Relaxed structures from a DFT study of an adlayer of CH2CHCH2 on Ni/Si-terminated NiSi(010) (axes b < a < c)

They can include metastable forms and reference structures, such as a clean host or a free molecule. Learned potentials proposed many of the starting structures, and made any amorphous part.

A slab (C21H35Ni40Si40), relaxed in rev-vdW-DF2 with the first 32 atoms held:
136
Lattice="11.2008 0 0 -5.6004 10.3126 0 0 0 25" pbc="T T F"
Ni 1.742 0.04 6
Ni 7.342 0.04 6
Si -0.473 0.931 6
Si 5.128 0.931 6
Ni 1.058 2.618 6
Ni 6.659 2.618 6
Si 3.273 3.509 6
Si 8.873 3.509 6
Ni 1.742 5.196 6
Ni 7.343 5.196 6
Si -0.473 6.087 6
Si 5.128 6.087 6
Ni 1.058 7.774 6
Ni 6.659 7.774 6
Si -2.328 8.666 6
Si 3.273 8.666 6
Si 2.328 1.647 7.682
Si 7.928 1.647 7.682
Ni -1.058 2.538 7.682
Ni 4.542 2.538 7.682
Si 0.473 4.225 7.682
Si 6.073 4.225 7.682
Ni -1.742 5.117 7.682
Ni 3.858 5.117 7.682
Si -3.273 6.803 7.682
Si 2.328 6.803 7.682
Ni -1.058 7.695 7.682
Ni 4.542 7.695 7.682
Si 0.473 9.382 7.682
Si 6.073 9.382 7.682
Ni -1.742 10.273 7.682
Ni 3.858 10.273 7.682
Si 5.121 0.931 9.342
Si 3.266 3.532 9.34
Si 8.867 3.548 9.328
Si -0.413 6.08 9.306
Si -2.37 8.685 9.29
Ni 1.723 0.045 9.363
Ni 7.357 0.023 9.351
Si -0.491 0.908 9.363
Ni 1.053 2.63 9.38
Ni 6.658 2.625 9.392
Ni 1.766 5.22 9.374
Ni 7.321 5.234 9.364
Si 5.077 6.123 9.385
Ni 1.103 7.782 9.426
Ni 6.628 7.797 9.364
Si 3.309 8.634 9.397
Si 8.076 1.628 10.919
Ni -1.07 7.698 10.889
Si 2.384 1.617 10.973
Ni -1.019 2.549 10.975
Ni 4.516 2.529 11.002
Si 5.981 4.259 10.98
Ni -1.675 5.155 10.963
Si -3.197 6.891 10.988
Si 0.391 9.441 10.981
Si 6.009 9.377 11.04
Si 0.48 4.295 11.084
Ni 3.844 5.111 11.114
Ni -1.781 10.24 11.061
Ni 3.864 10.182 11.133
Si 2.333 6.77 11.177
Ni 4.506 7.645 11.19
Ni 7.412 5.226 12.311
Ni 1.077 2.542 12.433
Ni 6.719 2.61 12.363
Ni 7.283 0.154 12.486
Si 8.863 3.539 12.549
Ni 0.96 7.94 12.501
Si 5.123 1.003 12.633
Si -0.462 6.187 12.644
Ni 6.733 7.855 12.585
Ni 1.603 0.024 12.721
Si 10.614 1.051 12.693
Si 3.192 3.487 12.687
Si 5.32 6.019 12.73
Si -2.314 8.686 12.664
Ni 1.67 5.183 12.81
Si 3.106 8.671 12.827
C 1.985 1.874 14.125
H -2.558 6.195 14.095
C 7.509 2.164 14.158
C -1.52 6.547 14.223
C 0.064 8.424 14.235
C 3.388 2.406 14.286
C 8.932 2.677 14.286
H 5.104 4.225 14.286
H 6.159 7.984 14.255
C -1.41 8.075 14.255
C 4.42 1.29 14.383
C 9.926 1.534 14.428
C -4.802 9.088 14.384
H 5.432 9.597 14.398
H 1.946 0.822 14.471
H 7.417 1.121 14.53
C 5.052 5.304 14.519
H 0.247 9.474 14.496
H 1.24 2.422 14.715
H 6.771 2.789 14.687
H 4.335 7.599 14.739
C 3.382 8.136 14.711
H 3.962 0.39 14.822
H 0.253 4.425 14.752
H 2.591 7.375 14.779
C 1.182 5.004 14.879
H 4.05 5.501 14.92
H 9.443 0.698 14.951
H 5.25 1.571 15.047
H -0.421 1.839 15.047
H 0.937 6.063 15.013
H 0.601 7.821 14.986
H 9.03 3.415 15.104
H -1.112 6.096 15.143
H -1.897 8.505 15.145
H 3.461 3.08 15.151
H 7.127 5.25 15.243
C 6.122 5.601 15.511
C -4.141 9.161 15.695
C 3.346 9.048 15.89
H -3.517 8.305 15.955
C 1.899 4.542 16.069
H 4.321 9.44 16.195
H 1.896 3.467 16.279
H 0.667 0.675 16.494
H 1.288 9.011 16.489
C -4.297 10.113 16.637
C 5.954 6.22 16.686
C 2.302 9.371 16.669
H 2.481 6.422 16.91
C 2.476 5.332 16.999
H 4.979 6.593 17.007
H 6.792 6.374 17.368
H 2.447 10.015 17.538
H -3.795 10.027 17.602
H 2.944 4.907 17.888

A slab (C24H40Ni40Si40), relaxed in rev-vdW-DF2 with the first 32 atoms held:
144
Lattice="11.2008 0 0 -5.6004 10.3126 0 0 0 25" pbc="T T F"
Ni 1.742 0.04 6
Ni 7.342 0.04 6
Si -0.473 0.931 6
Si 5.128 0.931 6
Ni 1.058 2.618 6
Ni 6.659 2.618 6
Si 3.273 3.509 6
Si 8.873 3.509 6
Ni 1.742 5.196 6
Ni 7.343 5.196 6
Si -0.473 6.087 6
Si 5.128 6.087 6
Ni 1.058 7.774 6
Ni 6.659 7.774 6
Si -2.328 8.666 6
Si 3.273 8.666 6
Si 2.328 1.647 7.682
Si 7.928 1.647 7.682
Ni -1.058 2.538 7.682
Ni 4.542 2.538 7.682
Si 0.473 4.225 7.682
Si 6.073 4.225 7.682
Ni -1.742 5.117 7.682
Ni 3.858 5.117 7.682
Si -3.273 6.803 7.682
Si 2.328 6.803 7.682
Ni -1.058 7.695 7.682
Ni 4.542 7.695 7.682
Si 0.473 9.382 7.682
Si 6.073 9.382 7.682
Ni -1.742 10.273 7.682
Ni 3.858 10.273 7.682
Ni 7.352 0.039 9.349
Ni 1.06 2.591 9.34
Si 8.812 3.552 9.264
Ni 1.76 5.198 9.347
Si -0.433 6.148 9.343
Ni 6.633 7.773 9.314
Ni 1.759 0.019 9.373
Si 10.734 0.83 9.396
Si 5.083 0.962 9.39
Ni 6.633 2.62 9.395
Si 3.298 3.491 9.38
Ni 7.316 5.223 9.367
Si 5.081 6.101 9.376
Ni 1.08 7.835 9.378
Si -2.281 8.694 9.385
Si 3.345 8.718 9.416
Ni -1.091 2.517 10.764
Si 8.071 1.571 10.919
Si 0.385 4.205 10.937
Si -3.225 6.874 10.94
Si 2.389 1.661 10.982
Si 5.991 4.23 11.021
Ni -1.713 5.19 10.971
Si 2.407 6.836 10.969
Si 6.081 9.297 11.022
Si 0.433 9.474 11.022
Ni 3.82 5.057 11.063
Ni -1.111 7.728 11.144
Ni 4.508 2.52 11.237
Ni 4.531 7.669 11.165
Ni -1.684 10.287 11.155
Ni 4.007 10.231 11.344
Ni 1.659 5.259 12.329
Ni 1.036 7.846 12.35
Ni 1.738 0.077 12.399
Ni 0.929 2.501 12.375
Ni 6.796 2.586 12.427
Si 8.854 3.586 12.385
Ni 7.387 5.251 12.474
Ni 7.38 0.117 12.576
Si 5.16 5.987 12.624
Ni 6.723 7.724 12.566
Si -0.415 6.09 12.736
Si 5.246 0.957 12.833
Si 2.962 3.473 12.791
Si -2.402 8.719 12.787
Si 3.138 8.56 12.857
Si -0.294 0.603 13.22
H 0.078 3.178 13.832
C 7.971 1.968 14.028
C 9.225 2.839 14.045
C -0.572 2.292 14.114
H 3.061 6.54 14.127
H 8.206 0.887 14.179
C 7.471 6.45 14.195
H 4.988 4.176 14.328
C 5.358 5.202 14.38
C 6.847 5.205 14.436
H 6.815 7.344 14.397
H -2.701 6.614 14.49
H 1.639 4.225 14.6
C 2.96 7.554 14.572
H 5.338 8.834 14.601
H -2.485 10.081 14.639
C 4.934 1.369 14.699
H 5.196 2.444 14.711
C -0.371 6.122 14.728
H 1.874 7.67 14.728
C -2.076 9.054 14.689
H 3.847 1.402 14.841
H 7.265 2.24 14.821
H 9.107 3.61 14.818
C 2.627 3.747 14.753
H -0.992 9.166 14.811
H 0.718 6.038 14.868
H -0.604 7.187 14.896
C 5.422 9.896 14.881
H 7.365 4.425 14.999
H -0.257 2.09 15.15
H 1.266 9.642 15.148
H 3.263 4.524 15.193
H 4.89 5.704 15.241
H -4.736 10.067 15.196
H 1.834 1.792 15.405
C 2.42 2.655 15.743
C -1.023 5.322 15.803
H 3.438 10.112 15.822
C 5.545 0.784 15.932
H -2.107 5.398 15.905
C 3.589 7.531 15.928
C -2.665 8.473 15.93
H 4.674 7.622 16.015
H -3.756 8.444 15.993
C 0.864 10.137 16.038
C 4.506 10.282 15.983
H 0.726 4.515 16.721
C -0.361 4.605 16.721
H 5.163 1.24 16.856
C 2.829 2.698 17.018
H 1.798 7.22 17.036
C -1.978 8.097 17.017
H 1.241 9.807 17.008
C 10.486 0.54 17.134
C 2.886 7.332 17.052
H -0.888 8.128 17.055
H 0.337 0.738 17.358
H 3.397 3.549 17.405
H -0.896 4.073 17.511
H 2.612 1.885 17.714
H 9.755 0.827 17.893
H -2.494 7.739 17.909
H 3.377 7.279 18.024

A slab (C24H40Ni40Si40), relaxed in rev-vdW-DF2 with the first 32 atoms held:
144
Lattice="11.2008 0 0 -5.6004 10.3126 0 0 0 25" pbc="T T F"
Ni 1.742 0.04 6
Ni 7.342 0.04 6
Si -0.473 0.931 6
Si 5.128 0.931 6
Ni 1.058 2.618 6
Ni 6.659 2.618 6
Si 3.273 3.509 6
Si 8.873 3.509 6
Ni 1.742 5.196 6
Ni 7.343 5.196 6
Si -0.473 6.087 6
Si 5.128 6.087 6
Ni 1.058 7.774 6
Ni 6.659 7.774 6
Si -2.328 8.666 6
Si 3.273 8.666 6
Si 2.328 1.647 7.682
Si 7.928 1.647 7.682
Ni -1.058 2.538 7.682
Ni 4.542 2.538 7.682
Si 0.473 4.225 7.682
Si 6.073 4.225 7.682
Ni -1.742 5.117 7.682
Ni 3.858 5.117 7.682
Si -3.273 6.803 7.682
Si 2.328 6.803 7.682
Ni -1.058 7.695 7.682
Ni 4.542 7.695 7.682
Si 0.473 9.382 7.682
Si 6.073 9.382 7.682
Ni -1.742 10.273 7.682
Ni 3.858 10.273 7.682
Si 3.258 3.524 9.318
Ni 7.378 5.198 9.338
Si 5.137 6.104 9.324
Ni 1.041 7.789 9.348
Ni 6.666 7.783 9.34
Ni 1.74 0.04 9.368
Ni 7.364 0.045 9.353
Si 10.67 0.943 9.419
Si 5.135 0.95 9.36
Ni 1.028 2.619 9.364
Ni 6.675 2.631 9.384
Si 8.898 3.497 9.395
Ni 1.716 5.209 9.359
Si -0.531 6.125 9.397
Si -2.285 8.689 9.404
Si 3.3 8.682 9.364
Si 2.454 1.7 10.931
Si 2.415 6.832 10.94
Ni 4.553 2.592 11.038
Si 0.334 4.247 10.964
Si 6.044 4.329 10.982
Ni 3.86 5.086 10.988
Si -3.207 6.817 10.97
Si 0.44 9.39 10.98
Si 5.998 9.361 10.983
Si 7.954 1.58 11.073
Ni 4.542 7.661 11.073
Ni -1.661 10.289 11.119
Ni -1.159 2.507 11.163
Ni -1.745 5.109 11.158
Ni -1.083 7.691 11.193
Ni 3.859 10.208 11.189
Ni 1.73 0.133 12.284
Ni 1.025 2.64 12.304
Ni 1.73 5.237 12.332
Ni 6.716 2.783 12.394
Ni 1.165 7.796 12.457
Ni 6.673 7.769 12.475
Si 5.285 1.091 12.619
Ni 7.352 5.294 12.616
Si 5.107 6.039 12.597
Ni 1.76 10.248 12.624
Si 3.093 3.482 12.674
Si -2.452 8.774 12.738
Si -0.341 0.906 12.77
Si -0.334 6.101 12.781
Si 8.785 3.573 12.877
Si 3.348 8.55 12.858
H -0.387 9.094 13.876
C 0.674 9.119 14.114
C 7.322 6.65 14.241
H 4.928 4.298 14.304
H 6.662 7.563 14.302
H 2.893 1.853 14.39
C 5.21 5.347 14.375
C 3.276 2.881 14.521
C 6.688 5.429 14.548
H 5.509 9.601 14.479
C 6.735 0.062 14.566
C 10.729 0.319 14.616
C 5.708 1.139 14.554
H 8.791 1.88 14.568
H -0.51 4.647 14.644
H -2.884 6.851 14.617
H 3.175 6.934 14.61
H 1.033 8.183 14.564
H -2.079 10.31 14.58
H 6.165 2.132 14.735
H -0.929 2.816 14.731
C 9.174 2.906 14.673
C -0.526 5.748 14.68
C -2.501 9.298 14.672
C 3.46 7.99 14.758
H -3.587 9.435 14.791
H 4.305 2.797 14.865
H 9.7 0.213 14.978
H -1.487 6.038 15.118
H 7.625 0.145 15.204
H 7.184 4.707 15.195
H 4.625 5.785 15.194
H 1.597 6.006 15.15
H 2.577 8.462 15.202
H 4.92 0.989 15.312
H 1.415 1.183 15.349
H 1.421 3.704 15.389
C 0.379 0.991 15.634
C 2.492 3.581 15.569
C 0.598 6.153 15.569
H 5.496 7.674 15.65
C 4.493 8.059 15.835
C -1.973 8.678 15.914
C 8.697 3.46 15.971
H -0.892 8.528 15.984
H -2.094 4.43 16.273
H 7.465 1.85 16.646
C 3.019 4.017 16.72
C 7.893 2.836 16.844
C 0.499 6.581 16.833
C -0.006 1.325 16.871
H 4.082 3.889 16.945
C -2.737 8.351 16.965
H -3.819 8.507 16.955
C 4.225 8.495 17.073
H 10.176 1.156 17.222
H -0.466 6.705 17.328
H 3.237 8.883 17.343
H 1.393 6.805 17.419
H 2.406 4.513 17.473
H 0.692 1.797 17.565
H 7.636 3.297 17.799
H -2.307 7.94 17.88
H 4.982 8.489 17.858

A slab (C24H40Ni40Si40), relaxed in rev-vdW-DF2 with the first 32 atoms held:
144
Lattice="11.2008 0 0 -5.6004 10.3126 0 0 0 25" pbc="T T F"
Ni 1.742 0.04 6
Ni 7.342 0.04 6
Si -0.473 0.931 6
Si 5.128 0.931 6
Ni 1.058 2.618 6
Ni 6.659 2.618 6
Si 3.273 3.509 6
Si 8.873 3.509 6
Ni 1.742 5.196 6
Ni 7.343 5.196 6
Si -0.473 6.087 6
Si 5.128 6.087 6
Ni 1.058 7.774 6
Ni 6.659 7.774 6
Si -2.328 8.666 6
Si 3.273 8.666 6
Si 2.328 1.647 7.682
Si 7.928 1.647 7.682
Ni -1.058 2.538 7.682
Ni 4.542 2.538 7.682
Si 0.473 4.225 7.682
Si 6.073 4.225 7.682
Ni -1.742 5.117 7.682
Ni 3.858 5.117 7.682
Si -3.273 6.803 7.682
Si 2.328 6.803 7.682
Ni -1.058 7.695 7.682
Ni 4.542 7.695 7.682
Si 0.473 9.382 7.682
Si 6.073 9.382 7.682
Ni -1.742 10.273 7.682
Ni 3.858 10.273 7.682
Ni 7.375 0.038 9.344
Si 5.165 0.931 9.329
Si 3.243 3.523 9.294
Ni 1.72 5.211 9.328
Ni 7.373 5.209 9.339
Si 5.117 6.104 9.335
Ni 6.663 7.776 9.346
Ni 1.735 0.039 9.357
Si 10.664 0.954 9.415
Ni 1.023 2.634 9.359
Ni 6.697 2.64 9.377
Si 8.921 3.534 9.41
Si -0.542 6.124 9.425
Ni 1.048 7.77 9.383
Si -2.287 8.684 9.397
Si 3.283 8.658 9.37
Si 2.436 1.684 10.908
Ni 4.595 2.57 10.944
Si 7.985 1.593 11.047
Si 0.4 4.282 10.985
Si 6.052 4.331 10.98
Ni 3.821 5.053 11.014
Si 2.363 6.736 11.028
Si -3.191 6.819 10.972
Si 0.458 9.412 10.988
Si 5.982 9.367 10.963
Ni 4.512 7.657 11.067
Ni -1.679 10.29 11.092
Ni -1.131 2.549 11.17
Ni -1.084 7.719 11.211
Ni 3.855 10.215 11.178
Ni -1.689 5.136 11.259
Ni 1.676 0.157 12.308
Ni 1.075 2.642 12.368
Ni 6.747 2.769 12.384
Ni 1.179 7.822 12.459
Ni 6.652 7.792 12.456
Si 5.264 1.103 12.564
Si 3.254 3.398 12.583
Ni 1.701 5.132 12.642
Ni 7.345 5.311 12.606
Si 5.094 6.052 12.569
Si -2.507 8.822 12.737
Ni 1.77 10.308 12.652
Si -0.4 0.949 12.763
Si 8.788 3.578 12.923
Si -0.353 6.223 12.893
Si 3.351 8.568 12.852
H -0.328 9.077 13.698
H 0.704 2.887 14.064
C 0.68 9.192 14.078
C 0.975 3.98 14.205
H 5.039 4.271 14.183
C 7.249 6.739 14.19
H 6.519 7.607 14.232
C 5.223 5.332 14.329
H 2.827 0.168 14.41
C 5.551 1.206 14.493
C 3.232 3.112 14.508
C 6.689 5.497 14.538
H 1.094 8.287 14.535
C 6.604 0.146 14.584
C 10.544 0.521 14.636
H 0.114 4.499 14.59
H -2.99 7.011 14.593
H 5.169 9.754 14.577
H 2.778 2.126 14.685
H 5.98 2.207 14.684
C 2.247 4.202 14.728
H 2.991 7.043 14.686
C -2.455 9.448 14.67
C 9.221 3.372 14.817
C -0.788 6.547 14.833
H -1.078 7.601 14.822
C 3.433 8.054 14.781
H -1.092 2.736 14.87
H 9.497 0.588 14.96
H -1.707 5.983 15.027
H -1.43 9.538 15.038
H 4.128 3.194 15.12
H 4.579 5.688 15.146
H 4.709 1.067 15.187
H -1.658 4.352 15.179
H 7.203 4.836 15.232
H 2.639 8.682 15.199
H 7.425 0.226 15.306
H 1.328 1.123 15.356
H 2.455 5.038 15.399
C 0.275 1.095 15.646
H 7.816 1.871 15.589
H 5.376 7.438 15.71
H -4.38 9.069 15.679
C 8.245 2.843 15.805
C 4.475 8.033 15.85
C -3.299 8.977 15.794
C 0.116 6.316 16
H 0.269 5.276 16.307
H 0.558 8.32 16.608
C 0.681 7.249 16.782
C -0.036 1.507 16.881
C 7.915 3.428 16.964
C -2.835 8.523 16.967
C 4.319 8.633 17.038
H -1.767 8.414 17.169
H 10.139 1.509 17.253
H 8.324 4.399 17.26
H 3.435 9.235 17.268
H 0.741 1.87 17.558
H 1.284 6.963 17.645
H 7.22 2.953 17.66
H -3.52 8.239 17.769
H 5.077 8.557 17.82

A slab (C24H40Ni40Si40), relaxed in rev-vdW-DF2 with the first 32 atoms held:
144
Lattice="11.2008 0 0 -5.6004 10.3126 0 0 0 25" pbc="T T F"
Ni 1.742 0.04 6
Ni 7.342 0.04 6
Si -0.473 0.931 6
Si 5.128 0.931 6
Ni 1.058 2.618 6
Ni 6.659 2.618 6
Si 3.273 3.509 6
Si 8.873 3.509 6
Ni 1.742 5.196 6
Ni 7.343 5.196 6
Si -0.473 6.087 6
Si 5.128 6.087 6
Ni 1.058 7.774 6
Ni 6.659 7.774 6
Si -2.328 8.666 6
Si 3.273 8.666 6
Si 2.328 1.647 7.682
Si 7.928 1.647 7.682
Ni -1.058 2.538 7.682
Ni 4.542 2.538 7.682
Si 0.473 4.225 7.682
Si 6.073 4.225 7.682
Ni -1.742 5.117 7.682
Ni 3.858 5.117 7.682
Si -3.273 6.803 7.682
Si 2.328 6.803 7.682
Ni -1.058 7.695 7.682
Ni 4.542 7.695 7.682
Si 0.473 9.382 7.682
Si 6.073 9.382 7.682
Ni -1.742 10.273 7.682
Ni 3.858 10.273 7.682
Ni 7.365 0.046 9.35
Si 3.268 3.524 9.325
Ni 7.374 5.196 9.336
Si 5.134 6.096 9.329
Ni 1.046 7.791 9.35
Ni 6.661 7.782 9.336
Ni 1.738 0.047 9.371
Si 10.67 0.941 9.417
Si 5.134 0.957 9.36
Ni 1.034 2.618 9.364
Ni 6.676 2.632 9.39
Si 8.893 3.492 9.391
Ni 1.719 5.204 9.359
Si -0.522 6.126 9.388
Si -2.292 8.696 9.399
Si 3.3 8.677 9.363
Si 2.455 1.713 10.944
Si 2.419 6.815 10.938
Si 0.335 4.236 10.961
Si 6.057 4.329 11.001
Ni 3.858 5.076 11.008
Si -3.207 6.824 10.962
Si 0.439 9.401 10.977
Si 5.995 9.358 10.978
Si 7.955 1.571 11.08
Ni 4.561 2.597 11.058
Ni -1.748 5.114 11.124
Ni 4.546 7.65 11.075
Ni -1.661 10.303 11.117
Ni -1.159 2.502 11.154
Ni -1.089 7.706 11.173
Ni 3.855 10.194 11.181
Ni 1.719 0.14 12.278
Ni 1.014 2.637 12.323
Ni 6.752 2.791 12.42
Ni 1.707 5.237 12.353
Ni 1.155 7.789 12.428
Ni 6.684 7.779 12.476
Si 5.315 1.091 12.617
Ni 7.374 5.317 12.622
Si 5.125 6.034 12.601
Ni 1.772 10.228 12.627
Si 3.072 3.49 12.695
Si -0.353 6.103 12.742
Si -2.45 8.802 12.743
Si -0.358 0.894 12.765
Si 8.825 3.608 12.875
Si 3.338 8.51 12.857
H -0.393 9.077 13.875
C 0.669 9.086 14.115
H 5.019 4.277 14.303
C 7.304 6.723 14.265
H 6.587 7.593 14.298
C 5.259 5.335 14.377
H 3.366 0.12 14.52
C 3.333 2.938 14.528
H 1.024 8.137 14.54
H 5.5 9.59 14.479
C 6.745 0.024 14.568
C 10.686 0.297 14.603
C 5.729 1.113 14.558
H 2.84 1.953 14.564
H 9.143 1.989 14.584
C 6.73 5.472 14.561
C -0.778 6.12 14.623
H 3.093 6.88 14.613
H 4.392 2.726 14.667
H -0.73 3.147 14.676
C 9.37 3.06 14.666
H -1.676 5.504 14.73
H -2.932 6.975 14.683
C -2.539 9.389 14.687
H 6.203 2.094 14.76
C 3.42 7.928 14.755
H -3.633 9.402 14.803
H 9.651 0.151 14.938
H -1.057 7.151 14.872
H 7.639 0.105 15.197
H 7.245 4.776 15.223
H 4.668 5.76 15.198
H 2.548 8.423 15.192
H 4.929 0.965 15.303
H 1.264 1.373 15.353
H 0.615 4.618 15.421
C 0.276 1.011 15.646
H 2.782 4.841 15.551
C 0.272 5.649 15.557
C 2.903 3.767 15.701
H 5.461 7.65 15.66
C 4.443 7.994 15.842
C 8.825 3.533 15.97
C -1.95 8.924 15.97
H -0.87 9.051 16.098
H -2.032 4.506 16.336
H 7.66 1.832 16.523
C 0.801 6.374 16.551
C 8.021 2.83 16.78
H 0.477 7.398 16.752
C -0.133 1.215 16.902
C 2.728 3.26 16.926
H -3.74 8.307 16.941
C -2.655 8.425 16.996
H 2.844 2.191 17.126
C 4.15 8.389 17.088
H 10.086 0.883 17.245
H 1.571 5.97 17.21
H 3.148 8.735 17.36
H 0.491 1.742 17.624
H 7.696 3.234 17.741
H 2.462 3.893 17.775
H -2.169 8.127 17.926
H 4.902 8.388 17.878
